Relaxed crystal structures

Cu2HgSnS4 (I-42m), relaxed in HSE06:
{"group": "I-42m", "cell": {"a": 5.616, "c": 10.964}, "sites": [["Cu", "4d", 0, 0.5, 0.25], ["Hg", "2a", 0, 0, 0], ["Sn", "2b", 0, 0, 0.5], ["S", "8i", 0.2388, 0.2388, 0.3627]]}
